Relaxed structures from a DFT study of these cases:
- C on Si's site with added H near the interface of SiO2 on the polar faces of 4H-SiC
- C on Si's site near the interface of SiO2 on the polar faces of 4H-SiC

They can include metastable forms and reference structures, such as a clean host or a free molecule. Learned potentials proposed many of the starting structures, and made any amorphous part.

A periodic cell (C92H9O63Si119, net moment 1 μB), relaxed in r2SCAN:
283
Lattice="11.0972 0 0 -0.4268 11.089 0 -0.8096 0.6209 25.9901" pbc="T T T"
C 4.048 4.646 0.507
C 4.925 1.643 0.649
C 3.157 7.636 0.629
C 7.95 1.054 0.74
C 0.957 5.317 0.736
C 6.139 6.874 0.692
C 8.262 9.043 0.693
C 10.839 0.136 0.75
C 1.877 2.396 0.756
C 10.003 3.068 0.782
C 7.021 3.902 0.779
C 9.168 6.084 0.812
C 0.169 8.303 0.802
C 5.292 9.825 0.785
C 2.305 10.571 0.758
Si 3.618 2.907 1.232
Si 2.741 5.865 1.176
Si 5.725 5.142 1.294
Si 7.831 7.336 1.335
Si 4.864 8.095 1.336
Si 1.883 8.828 1.344
Si 7.021 10.332 1.273
Si 1.448 0.675 1.374
Si 6.587 2.187 1.353
Si 0.596 3.592 1.383
Si 8.726 4.333 1.387
Si -0.243 6.603 1.445
Si 9.97 9.526 1.357
Si 4.023 11.052 1.363
Si 9.622 1.385 1.494
C 2.733 5.853 3.134
C 6.59 2.163 3.244
C 3.614 2.904 3.159
C 5.717 5.122 3.196
C 7.844 7.334 3.209
C 4.863 8.08 3.224
C 1.89 8.811 3.236
C 9.984 9.559 3.229
C 7.021 10.321 3.198
C 4.025 11.042 3.244
C 1.459 0.68 3.256
C 9.59 1.415 3.331
C 0.61 3.623 3.262
C 8.726 4.376 3.261
C -0.252 6.599 3.311
Si 5.302 3.395 3.844
Si 2.336 4.128 3.821
Si 4.436 6.347 3.832
Si 9.531 7.856 3.833
Si 6.576 8.578 3.848
Si 6.161 0.44 3.867
Si 3.176 1.185 3.856
Si 0.204 1.906 3.923
Si 8.292 2.661 3.905
Si 10.434 4.859 3.893
Si 7.429 5.611 3.851
Si 1.474 7.079 3.863
Si 3.592 9.312 3.872
Si 0.604 10.037 3.873
Si 8.711 10.781 3.894
C 5.314 3.383 5.746
C 2.358 4.107 5.729
C 7.443 5.612 5.743
C 4.459 6.337 5.736
C 9.406 7.997 5.681
C 6.163 0.425 5.761
C 3.182 1.168 5.761
C 0.205 1.882 5.796
C 8.294 2.678 5.799
C 10.435 4.786 5.759
C 1.521 7.07 5.76
C 6.57 8.567 5.765
C 3.591 9.301 5.769
C 0.607 10.024 5.77
C 8.698 10.816 5.777
H 10.223 7.357 5.989
Si 1.482 0.66 6.404
Si 9.571 1.436 6.394
Si 6.589 2.148 6.386
Si 3.62 2.884 6.39
Si 0.666 3.599 6.401
Si 8.729 4.413 6.412
Si 5.732 5.111 6.364
Si 2.775 5.818 6.409
Si 7.841 7.32 6.403
Si 4.87 8.064 6.382
Si 1.89 8.793 6.399
Si 9.977 9.614 6.394
Si 7.007 10.286 6.402
Si 4.032 11.023 6.395
Si 0.175 6.141 6.651
C 5.722 5.106 8.246
C 1.485 0.658 8.294
C 9.572 1.43 8.265
C 6.606 2.142 8.268
C 3.62 2.879 8.292
C 0.655 3.592 8.28
C 8.778 4.547 8.312
C 2.757 5.838 8.309
C 8.006 7.202 8.305
C 4.915 8.049 8.274
C 1.889 8.76 8.286
C 10.009 9.554 8.274
C 7.029 10.254 8.291
C 4.039 11.011 8.293
C -0.417 6.525 8.376
C 9.155 6.116 8.848
Si 7.885 0.914 8.922
Si 4.894 1.653 8.947
Si 1.92 2.382 8.941
Si 10.047 3.152 8.873
Si 7.014 3.898 8.852
Si 4.034 4.601 8.936
Si 1.03 5.314 8.932
Si 6.207 6.801 8.902
Si 3.202 7.55 8.932
Si 0.152 8.283 8.907
Si 8.326 9.008 8.911
Si 5.319 9.773 8.927
Si 2.326 10.504 8.923
Si -0.663 11.286 8.914
C 9.153 6.098 10.474
C 10.058 3.091 10.726
C 6.981 3.843 10.696
C 7.883 0.919 10.829
C 1.915 2.4 10.845
C 4.043 4.6 10.839
C 1.063 5.325 10.838
C 6.163 6.821 10.79
C 3.193 7.562 10.833
C 0.189 8.297 10.79
C 8.303 9.044 10.797
C 5.314 9.777 10.83
C 2.328 10.516 10.809
C -0.664 11.274 10.803
C 4.884 1.643 10.874
Si 8.736 4.364 11.059
Si -0.27 6.548 11.339
Si 7.894 7.284 11.338
Si 1.476 0.669 11.422
Si 5.773 5.087 11.403
Si 1.894 8.793 11.425
Si 10.016 9.544 11.403
Si 7.025 10.275 11.442
Si 9.591 1.425 11.457
Si 6.607 2.16 11.454
Si 3.607 2.893 11.515
Si 0.61 3.614 11.473
Si 2.768 5.835 11.469
Si 4.903 8.054 11.469
Si 4.024 10.991 11.484
C 8.747 4.375 12.792
C 7.913 7.267 13.248
C 1.479 0.674 13.279
C 5.817 5.081 13.282
C -0.297 6.534 13.255
C 1.877 8.793 13.301
C 10.018 9.563 13.27
C 7.024 10.279 13.329
C 9.586 1.457 13.434
C 6.625 2.179 13.385
C 0.567 3.624 13.423
C 2.784 5.855 13.374
C 4.922 8.051 13.41
C 4.022 10.977 13.406
C 3.588 2.916 13.477
Si 10.198 4.801 13.837
Si 7.64 5.447 13.787
Si 9.598 7.814 13.831
Si 8.362 2.897 13.855
Si 4.555 6.298 13.937
Si 1.408 7.065 13.883
Si 6.67 8.521 13.948
Si 0.619 10.042 13.898
Si 8.73 10.78 13.936
Si 6.173 0.427 13.968
Si 3.167 1.143 13.974
Si 0.226 1.873 14.005
Si 5.353 3.412 13.976
Si 3.558 9.212 14.039
Si 2.25 4.191 14.057
C 8.722 4.414 15.125
H 1.21 7.121 15.329
O 9.544 7.935 15.466
O 0.67 10.208 15.547
O 6.056 0.432 15.584
O 2.96 1.021 15.606
O 5.516 3.624 15.609
O 4.794 6.164 15.567
O 7 8.542 15.581
O 8.734 10.513 15.567
O 0.429 1.656 15.667
O 1.998 4.467 15.676
O 3.325 8.939 15.657
Si 8.493 8.995 16.124
Si 1.532 0.542 16.233
H 8.7 4.441 16.211
Si 5.189 4.915 16.534
Si 6.218 0.745 17.146
H 10.399 1.74 17.106
Si 2.399 5.129 17.108
O 2.434 6.746 17.09
Si 3.074 8.241 17.116
O 7.445 1.782 17.311
O 3.883 4.573 17.425
O 4.882 1.454 17.749
O 6.28 5.282 17.663
O 8.757 8.947 17.692
O 4.535 8.173 17.793
O 1.226 11.505 17.834
O 6.075 10.401 17.864
O 10.008 1.519 17.963
O 2.084 9.101 18.07
O 1.501 4.582 18.339
Si 8.599 2.151 18.383
O 8.724 3.773 18.51
Si 5.575 9.062 18.637
O 8.952 6.478 18.694
Si 8.391 7.983 18.933
Si 1.476 10.323 18.944
O 6.778 8.061 19.04
Si 4.558 2.214 19.149
O 2.996 2.603 19.289
Si 5.887 5.037 19.259
O 5.495 3.48 19.416
Si 8.705 5.074 19.478
O 0.059 10.021 19.649
Si 1.884 3.703 19.663
H 4.837 5.93 19.736
O 8.141 1.457 19.774
O 4.855 9.55 19.986
O 7.234 5.228 20.139
O 0.531 2.992 20.203
O 2.504 10.663 20.171
O 4.97 1.158 20.293
O 9.045 8.589 20.267
O 9.807 4.868 20.636
Si 4.057 10.761 20.673
Si 10.082 9.697 20.812
O 2.429 4.656 20.887
Si 8.655 1.171 21.274
Si -0.519 3.602 21.294
O 9.238 10.989 21.303
O 9.514 2.478 21.722
O 1.043 6.707 21.755
O -0.24 9.036 22.074
O 7.339 0.939 22.21
Si 1.641 5.255 22.18
O 4.511 10.669 22.227
O 0.401 4.223 22.499
Si 0.185 7.648 22.757
Si 5.61 11.534 23.066
O 9.956 6.808 23.202
O 2.517 5.521 23.516
O 5.207 1.585 23.823
O 1.13 7.928 24.049
O 8.817 4.481 24.104
O 4.101 3.714 24.232
O 9.75 2.055 24.307
O 5.067 6.003 24.309
O 3.92 8.195 24.264
O 6.662 8.263 24.276
O 2.372 10.128 24.335
O 8.695 10.397 24.328
O 6.145 10.67 24.309
O -0.012 11.259 24.329
O 2.613 1.597 24.371
Si 9.578 5.897 24.475
Si 3.667 5.189 24.611
Si 4.068 2.216 24.753
Si 5.305 7.528 24.815
Si 2.427 8.573 24.768
Si 7.303 9.688 24.832
Si 1.487 11.333 24.905
Si 9.62 11.65 24.878
Si 8.785 3.14 25.045
O 7.435 2.154 25.329
O -0.108 5.688 25.294
O 8.54 6.789 25.355
H 0.985 3.029 25.651
H 6.241 4.507 25.674
H -0.654 8.865 25.697
H 4.451 10.455 25.682

A periodic cell (C92H9O63Si119, charge -1), relaxed in r2SCAN:
283
Lattice="11.0972 0 0 -0.4268 11.089 0 -0.8096 0.6209 25.9901" pbc="T T T"
C 4.052 4.618 0.515
C 4.92 1.614 0.646
C 3.164 7.605 0.638
C 7.953 1.02 0.735
C 0.965 5.281 0.737
C 6.151 6.842 0.708
C 8.269 9.005 0.703
C 10.844 0.088 0.759
C 1.876 2.363 0.763
C 10.007 3.032 0.785
C 7.025 3.87 0.78
C 9.176 6.045 0.821
C 0.176 8.264 0.808
C 5.297 9.794 0.785
C 2.308 10.537 0.761
Si 3.615 2.878 1.243
Si 2.744 5.834 1.189
Si 6.586 2.153 1.347
Si 5.732 5.109 1.309
Si 4.873 8.064 1.348
Si 7.026 10.297 1.28
Si 1.451 0.641 1.384
Si 0.596 3.56 1.395
Si 8.729 4.296 1.401
Si -0.234 6.562 1.449
Si 7.848 7.299 1.364
Si 1.887 8.795 1.356
Si 9.977 9.477 1.382
Si 4.025 11.02 1.366
Si 9.627 1.342 1.494
C 2.739 5.826 3.14
C 6.58 2.124 3.225
C 3.61 2.88 3.165
C 5.722 5.092 3.205
C 7.871 7.294 3.243
C 4.876 8.05 3.229
C 1.897 8.78 3.243
C 7.027 10.284 3.196
C 4.024 11.012 3.24
C 1.461 0.649 3.26
C 9.598 1.361 3.32
C 0.606 3.592 3.27
C 8.725 4.33 3.268
C -0.234 6.548 3.298
C 9.995 9.498 3.259
Si 5.303 3.365 3.849
Si 2.329 4.107 3.833
Si 4.439 6.319 3.84
Si 6.162 0.403 3.863
Si 3.177 1.159 3.861
Si 0.2 1.876 3.926
Si 8.286 2.598 3.885
Si 10.428 4.823 3.919
Si 7.436 5.57 3.882
Si 1.476 7.049 3.879
Si 9.575 7.783 3.902
Si 6.594 8.54 3.862
Si 3.601 9.283 3.876
Si 0.613 10.008 3.888
Si 8.721 10.727 3.901
C 6.158 0.384 5.747
C 8.278 2.581 5.738
C 5.306 3.362 5.744
C 2.329 4.111 5.739
C 4.441 6.324 5.739
C 3.179 1.157 5.759
C 0.19 1.882 5.795
C 10.416 4.834 5.796
C 7.446 5.573 5.772
C 1.46 7.054 5.783
C 9.583 7.8 5.774
C 6.603 8.528 5.77
C 3.605 9.278 5.766
C 0.621 10.018 5.777
C 8.72 10.729 5.773
Si 1.476 0.661 6.409
Si 9.566 1.368 6.389
Si 6.573 2.106 6.378
Si 3.605 2.882 6.39
Si 0.62 3.619 6.395
Si 8.704 4.293 6.422
Si 5.728 5.095 6.375
Si 2.742 5.831 6.397
Si -0.269 6.566 6.435
Si 7.902 7.294 6.426
Si 4.89 8.042 6.387
Si 1.901 8.783 6.404
Si 10.011 9.522 6.41
Si 7.013 10.256 6.403
Si 4.029 11.004 6.394
C 8.647 4.067 8.208
C 5.724 5.103 8.249
C 1.484 0.675 8.294
C 9.586 1.329 8.252
C 6.523 2.075 8.253
C 3.6 2.886 8.285
C 0.615 3.628 8.264
C 2.71 5.847 8.29
C -0.34 6.665 8.337
C 8.016 7.353 8.329
C 4.925 8.041 8.277
C 1.923 8.802 8.287
C 10.033 9.553 8.286
C 7.01 10.283 8.287
C 4.022 10.999 8.288
H 9.012 5.54 8.581
Si 9.999 3.056 8.829
Si 6.977 3.796 8.816
Si 7.864 0.919 8.902
Si 4.857 1.632 8.933
Si 1.894 2.415 8.922
Si 4.017 4.616 8.916
Si 0.965 5.366 8.927
Si 6.244 6.81 8.904
Si 3.199 7.562 8.921
Si 0.209 8.336 8.917
Si 8.319 9.088 8.915
Si 5.315 9.777 8.922
Si 2.331 10.525 8.919
Si -0.654 11.261 8.906
C 9.267 6.553 8.957
C 9.189 6.247 10.5
C 10.054 3.097 10.692
C 6.965 3.855 10.668
C 7.874 0.945 10.817
C 1.907 2.428 10.83
C 4.03 4.627 10.823
C 1.038 5.363 10.829
C 6.179 6.845 10.794
C 3.196 7.583 10.828
C 0.21 8.342 10.803
C 8.303 9.098 10.806
C 5.312 9.798 10.829
C 2.332 10.545 10.81
C -0.66 11.296 10.8
C 4.872 1.661 10.863
Si 8.741 4.425 10.941
Si 1.473 0.698 11.411
Si 9.587 1.45 11.434
Si 6.602 2.188 11.43
Si 0.591 3.636 11.441
Si 5.773 5.103 11.374
Si -0.261 6.609 11.369
Si 7.9 7.345 11.359
Si 1.906 8.825 11.427
Si 10.021 9.577 11.405
Si 7.022 10.312 11.44
Si 3.599 2.918 11.493
Si 2.756 5.858 11.451
Si 4.909 8.072 11.46
Si 4.024 11.016 11.479
C 8.753 4.429 12.707
C 1.479 0.706 13.274
C 5.815 5.107 13.26
C -0.286 6.576 13.278
C 7.91 7.312 13.265
C 1.886 8.825 13.305
C 10.02 9.596 13.278
C 7.021 10.313 13.333
C 9.582 1.489 13.417
C 6.624 2.21 13.364
C 0.563 3.654 13.402
C 2.782 5.883 13.362
C 4.923 8.079 13.41
C 4.024 11.008 13.408
C 3.585 2.946 13.464
Si 7.643 5.478 13.738
Si 8.364 2.942 13.789
Si 10.191 4.834 13.79
Si 9.599 7.849 13.843
Si 4.556 6.322 13.917
Si 1.419 7.099 13.89
Si 0.622 10.074 13.893
Si 8.728 10.818 13.931
Si 6.176 0.465 13.958
Si 3.166 1.175 13.966
Si 0.221 1.906 13.989
Si 5.355 3.441 13.952
Si 2.244 4.219 14.037
Si 6.667 8.557 13.955
Si 3.564 9.243 14.036
C 8.716 4.437 15.06
H 1.246 7.16 15.338
O 9.541 7.974 15.479
O 0.676 10.237 15.545
O 6.06 0.476 15.579
O 2.958 1.06 15.603
O 5.52 3.643 15.591
O 4.789 6.183 15.554
O 6.993 8.589 15.595
O 8.733 10.554 15.569
O 0.421 1.684 15.659
O 1.996 4.495 15.664
O 3.336 8.97 15.661
H 8.69 4.451 16.147
Si 8.49 9.038 16.125
Si 1.53 0.575 16.223
Si 5.19 4.931 16.512
Si 6.216 0.774 17.14
H 10.383 1.742 17.084
Si 2.405 5.149 17.094
O 2.445 6.766 17.099
Si 3.079 8.264 17.11
O 7.436 1.813 17.329
O 3.887 4.586 17.411
O 6.28 5.298 17.647
O 8.759 8.985 17.697
O 1.648 0.438 17.829
O 4.877 1.472 17.751
O 4.537 8.195 17.796
O 6.075 10.428 17.857
O 10.006 1.537 17.953
O 2.088 9.121 18.068
O 1.509 4.604 18.331
Si 8.602 2.171 18.387
O 8.732 3.793 18.517
Si 5.58 9.088 18.629
O 8.957 6.504 18.697
Si 8.394 8.012 18.928
Si 1.48 10.346 18.937
O 6.782 8.086 19.036
Si 4.556 2.236 19.147
Si 5.884 5.06 19.24
O 2.993 2.62 19.289
O 5.489 3.506 19.414
Si 8.704 5.098 19.479
Si 1.883 3.725 19.655
H 4.835 5.957 19.714
O 0.072 10.035 19.661
O 8.158 1.472 19.782
O 4.866 9.579 19.98
O 7.228 5.254 20.126
O 0.524 3.021 20.193
O 2.513 10.69 20.162
O 4.973 1.187 20.297
O 9.045 8.612 20.267
O 9.796 4.889 20.647
Si 4.064 10.786 20.669
Si 10.092 9.708 20.82
O 2.432 4.67 20.885
Si 8.666 1.182 21.284
Si -0.52 3.621 21.294
O 9.256 11.004 21.314
O 9.52 2.493 21.729
O 1.045 6.711 21.761
O -0.245 9.028 22.081
O 7.349 0.942 22.217
Si 1.65 5.262 22.184
O 4.518 10.683 22.222
O 0.408 4.231 22.498
Si 0.182 7.641 22.769
Si 5.622 11.527 23.076
O 9.957 6.791 23.212
O 2.527 5.524 23.517
O 5.219 1.571 23.844
O 8.839 4.444 24.099
O 1.128 7.916 24.059
O 4.067 3.685 24.221
O 9.764 2.013 24.317
O 5.075 5.968 24.321
O 3.926 8.156 24.277
O 6.664 8.231 24.283
O 2.388 10.097 24.342
O 8.7 10.357 24.332
O 6.157 10.638 24.3
O -0.006 11.212 24.332
O 2.613 1.557 24.364
Si 9.586 5.865 24.481
Si 3.666 5.166 24.622
Si 4.059 2.191 24.758
Si 5.314 7.492 24.835
Si 2.435 8.543 24.783
Si 7.307 9.654 24.843
Si 1.492 11.296 24.912
Si 9.628 11.605 24.891
Si 8.799 3.105 25.05
O 7.446 2.12 25.323
O -0.096 5.658 25.291
O 8.536 6.743 25.359
H 0.982 2.999 25.658
H 6.248 4.485 25.676
H -0.65 8.835 25.704
H 4.455 10.422 25.683

A periodic cell (C92H9O63Si119, net moment 1 μB), relaxed in r2SCAN:
283
Lattice="11.0972 0 0 -0.4268 11.089 0 -0.8096 0.6209 25.9901" pbc="T T T"
C 4.052 4.617 0.512
C 4.92 1.612 0.644
C 3.165 7.604 0.636
C 7.953 1.018 0.732
C 0.965 5.281 0.731
C 6.151 6.841 0.705
C 8.269 9.005 0.7
C 10.845 0.088 0.756
C 1.877 2.361 0.759
C 10.006 3.03 0.781
C 7.024 3.868 0.777
C 9.176 6.044 0.815
C 0.177 8.265 0.805
C 5.297 9.792 0.785
C 2.308 10.535 0.759
Si 3.616 2.878 1.234
Si 2.744 5.834 1.18
Si 6.585 2.151 1.339
Si 5.731 5.109 1.299
Si 4.873 8.063 1.341
Si 7.026 10.295 1.272
Si 1.451 0.639 1.377
Si 0.596 3.558 1.384
Si 8.729 4.295 1.389
Si -0.233 6.562 1.439
Si 7.847 7.299 1.354
Si 1.888 8.794 1.35
Si 9.977 9.476 1.374
Si 4.024 11.019 1.36
Si 9.627 1.34 1.486
C 2.737 5.825 3.139
C 6.58 2.122 3.224
C 3.61 2.878 3.163
C 5.72 5.091 3.201
C 7.872 7.294 3.237
C 4.877 8.048 3.229
C 1.897 8.778 3.243
C 7.027 10.281 3.196
C 4.024 11.01 3.24
C 1.461 0.648 3.257
C 9.598 1.359 3.318
C 0.608 3.59 3.264
C 8.725 4.329 3.263
C -0.233 6.548 3.293
C 9.996 9.497 3.256
Si 5.302 3.364 3.84
Si 2.33 4.106 3.825
Si 4.437 6.319 3.833
Si 6.162 0.399 3.856
Si 3.178 1.157 3.855
Si 0.201 1.875 3.917
Si 8.286 2.595 3.869
Si 10.432 4.824 3.899
Si 7.432 5.572 3.862
Si 1.475 7.048 3.874
Si 9.575 7.783 3.89
Si 6.595 8.538 3.856
Si 3.601 9.281 3.872
Si 0.614 10.007 3.881
Si 8.721 10.725 3.893
C 6.159 0.38 5.747
C 8.278 2.575 5.735
C 5.306 3.36 5.741
C 2.33 4.11 5.737
C 4.438 6.322 5.738
C 3.18 1.156 5.758
C 0.191 1.881 5.792
C 10.418 4.831 5.783
C 7.442 5.57 5.76
C 1.453 7.05 5.788
C 9.582 7.799 5.77
C 6.607 8.521 5.774
C 3.605 9.274 5.767
C 0.621 10.017 5.775
C 8.719 10.728 5.771
Si 8.702 4.29 6.342
Si 1.478 0.659 6.403
Si 9.57 1.365 6.376
Si 6.57 2.102 6.366
Si 3.604 2.88 6.385
Si 0.624 3.617 6.383
Si 5.722 5.094 6.364
Si 2.739 5.829 6.395
Si -0.278 6.563 6.424
Si 7.907 7.286 6.415
Si 4.89 8.04 6.385
Si 1.9 8.781 6.4
Si 10.012 9.523 6.401
Si 7.014 10.251 6.399
Si 4.028 11.001 6.39
C 9.575 1.349 8.246
C 6.546 2.082 8.248
C 8.661 4.131 8.179
C 5.72 5.106 8.245
C 1.482 0.677 8.292
C 3.605 2.887 8.284
C 0.62 3.631 8.26
C 2.705 5.848 8.291
C -0.385 6.631 8.344
C 8.034 7.297 8.335
C 4.927 8.038 8.278
C 1.916 8.796 8.287
C 10.027 9.556 8.281
C 7.014 10.269 8.287
C 4.027 11.002 8.287
H 8.907 5.154 8.483
Si 10.03 3.048 8.833
Si 6.945 3.801 8.82
Si 7.866 0.907 8.909
Si 4.862 1.635 8.935
Si 1.902 2.414 8.925
Si 4.01 4.617 8.921
Si 0.971 5.362 8.938
Si 6.235 6.806 8.915
Si 3.199 7.561 8.926
Si 0.199 8.337 8.921
Si 8.325 9.077 8.921
Si 5.314 9.775 8.926
Si 2.33 10.525 8.921
Si -0.656 11.268 8.905
C 9.299 6.674 9.026
C 9.189 6.241 10.491
C 10.05 3.113 10.69
C 6.977 3.867 10.665
C 7.875 0.945 10.819
C 1.906 2.431 10.83
C 4.033 4.628 10.826
C 1.043 5.364 10.834
C 6.175 6.846 10.799
C 3.195 7.585 10.83
C 0.208 8.341 10.803
C 8.301 9.093 10.807
C 5.312 9.8 10.831
C 2.332 10.548 10.809
C -0.664 11.302 10.798
C 4.877 1.667 10.864
Si 8.741 4.423 10.988
Si 1.474 0.699 11.415
Si 9.585 1.453 11.442
Si 6.605 2.189 11.437
Si 5.771 5.109 11.386
Si -0.249 6.609 11.384
Si 7.888 7.348 11.375
Si 1.907 8.828 11.431
Si 10.02 9.579 11.41
Si 7.02 10.311 11.446
Si 3.6 2.92 11.501
Si 0.597 3.64 11.454
Si 2.762 5.862 11.461
Si 4.905 8.078 11.47
Si 4.025 11.019 11.484
C 8.755 4.437 12.735
C 1.479 0.708 13.273
C 5.817 5.109 13.265
C -0.286 6.578 13.284
C 7.91 7.313 13.271
C 1.885 8.828 13.305
C 10.02 9.6 13.277
C 7.022 10.316 13.334
C 9.584 1.494 13.417
C 6.626 2.215 13.365
C 0.563 3.656 13.405
C 2.784 5.886 13.367
C 4.923 8.082 13.413
C 4.024 11.011 13.408
C 3.586 2.948 13.466
Si 8.363 2.942 13.807
Si 10.197 4.837 13.812
Si 7.64 5.482 13.76
Si 9.6 7.855 13.85
Si 4.558 6.325 13.928
Si 1.422 7.104 13.898
Si 0.622 10.078 13.898
Si 8.728 10.82 13.936
Si 6.175 0.467 13.965
Si 3.166 1.177 13.971
Si 0.224 1.907 13.996
Si 5.354 3.443 13.961
Si 2.246 4.222 14.046
Si 6.666 8.562 13.963
Si 3.563 9.246 14.043
C 8.717 4.438 15.079
H 1.241 7.165 15.344
O 9.542 7.98 15.482
O 0.674 10.241 15.545
O 6.059 0.48 15.58
O 2.956 1.06 15.604
O 5.523 3.648 15.595
O 4.796 6.185 15.557
O 6.996 8.591 15.597
O 8.734 10.557 15.57
O 0.424 1.687 15.659
O 1.989 4.499 15.665
O 3.332 8.969 15.661
Si 8.491 9.043 16.135
Si 1.53 0.576 16.232
H 8.69 4.449 16.166
Si 5.19 4.934 16.523
Si 6.219 0.774 17.146
H 10.391 1.764 17.102
Si 2.399 5.151 17.101
O 2.442 6.769 17.093
Si 3.078 8.266 17.117
O 7.443 1.811 17.323
O 3.881 4.586 17.408
O 6.279 5.302 17.654
O 8.761 8.987 17.703
O 1.647 0.44 17.834
O 4.881 1.472 17.754
O 4.539 8.195 17.792
O 6.08 10.424 17.851
O 10.008 1.539 17.962
O 2.086 9.125 18.068
O 1.503 4.603 18.333
Si 8.601 2.173 18.391
O 8.728 3.795 18.512
Si 5.581 9.088 18.63
O 8.956 6.504 18.694
Si 8.395 8.009 18.934
Si 1.477 10.347 18.944
O 6.782 8.086 19.036
Si 4.556 2.236 19.151
O 2.993 2.621 19.283
Si 5.886 5.061 19.251
O 5.491 3.505 19.412
Si 8.706 5.098 19.479
Si 1.881 3.722 19.657
H 4.835 5.956 19.723
O 0.067 10.035 19.659
O 8.15 1.473 19.783
O 4.862 9.582 19.976
O 7.232 5.254 20.131
O 0.525 3.015 20.194
O 2.509 10.689 20.167
O 4.969 1.187 20.302
O 9.046 8.608 20.273
O 9.802 4.888 20.642
Si 4.061 10.785 20.672
Si 10.09 9.709 20.822
O 2.432 4.669 20.883
Si 8.664 1.183 21.283
Si -0.52 3.619 21.293
O 9.251 11.004 21.313
O 9.518 2.493 21.729
O 1.047 6.713 21.759
O -0.242 9.033 22.083
O 7.349 0.942 22.22
Si 1.648 5.262 22.18
O 4.518 10.676 22.223
O 0.406 4.232 22.497
Si 0.183 7.643 22.764
Si 5.622 11.524 23.074
O 9.958 6.792 23.208
O 2.526 5.523 23.516
O 5.218 1.566 23.844
O 8.835 4.445 24.099
O 1.126 7.915 24.059
O 4.074 3.685 24.222
O 9.765 2.013 24.314
O 5.077 5.966 24.32
O 3.927 8.155 24.275
O 6.667 8.228 24.281
O 2.392 10.097 24.342
O 8.702 10.355 24.331
O 6.156 10.638 24.303
O -0.006 11.209 24.331
O 2.61 1.56 24.365
Si 9.588 5.865 24.473
Si 3.667 5.165 24.614
Si 4.059 2.189 24.752
Si 5.314 7.491 24.827
Si 2.435 8.542 24.776
Si 7.308 9.652 24.836
Si 1.493 11.295 24.906
Si 9.628 11.604 24.883
Si 8.797 3.104 25.042
O 7.446 2.117 25.322
O -0.096 5.652 25.288
O 8.542 6.746 25.357
H 0.984 2.996 25.654
H 6.246 4.482 25.672
H -0.647 8.837 25.7
H 4.455 10.42 25.682
